Crystal record: ZnScAlSe2Te2 (C2)

This crystal was built from HgGa2Se2Te2 (C2; itself a constructed crystal) by replacing 50% of the Ga by Al in an ordered pattern, then replacing Ga by Sc, then replacing Hg by Zn.

r2SCAN: meta-GGA DFT (VASP), gave the structure
G0W0@HSE06: many-body GW (VASP), at the r2SCAN geometry
PBEsol: plane-wave DFT (VASP), relaxed for itself

Computing times, on virtual CPUs of a shared Intel Xeon server
Method | k-points | One run
r2SCAN (VASP) | 7×7×8 | not given
r2SCAN (GPAW) | 7×7×8 | 19 min on 8 CPUs
PBEsol (VASP) | 7×7×8 | not given
HSE06 (VASP) | 6×6×8 | not given
PBE0-1/3 (VASP) | 3×3×3 | not given
G0W0@HSE06 (VASP) | 2×2×3 | not given
evGW@r2SCAN (VASP) | 2×2×3 | not given
One run is the wall time to compute the 7-atom cell from scratch, at fixed geometry with those k-points, plus any analysis of its bands, orbitals and charges, which differs between methods. HSE06 (VASP) takes its exact exchange from every second k-point along each axis. Semilocal runs correct the energies, forces and stresses of PBE0-1/3 (VASP) for a coarse k-mesh, and a single run's time leaves them out.

The G0W0@HSE06 k-mesh misses a band edge, which was reached by a step of 0.13 eV along the r2SCAN bands. Spin-orbit coupling is left out of the properties listed below, though the crystal holds Te.

{"space_group": "C2 (No. 5)", "abc_angstrom": [8.063, 12.242, 5.811], "angles": [90, 133.52, 90], "sites": [["Al", "2a", 0, 0.5101, 0], ["Sc", "2b", 0, 0.2369, 0.5], ["Se", "4c", 0.2665, 0.1246, 0.0213], ["Te", "4c", 0.2641, 0.38, 0.4924], ["Zn", "2a", 0, 0.0069, 0]]}

At 0 K, the machine-learned potential PET-MAD-S 1.6 finds no imaginary vibration in a supercell of 56 atoms.

Band gap (eV): r2SCAN gives 1.05, G0W0@HSE06 gives 2.17, PBEsol gives 0.64
Formation energy (eV/atom): r2SCAN gives −0.950, PBEsol gives −0.732
Volume per atom (Å³): r2SCAN gives 29.71, PBEsol gives 28.52
Harmonic-mean electron mass (m_e): r2SCAN gives 0.523

In r2SCAN the gap is indirect; the valence edge is mainly Te p; the conduction edge is mainly Sc d. evGW@r2SCAN tends to overestimate gaps. The self-consistent evGW@r2SCAN in the program VASP gives a band gap of 2.51 eV. PBE0-1/3 typically makes a semiconductor's gap 1.1 eV too wide. The hybrid PBE0-1/3 in the program VASP disagrees on the band gap, giving 2.79 eV.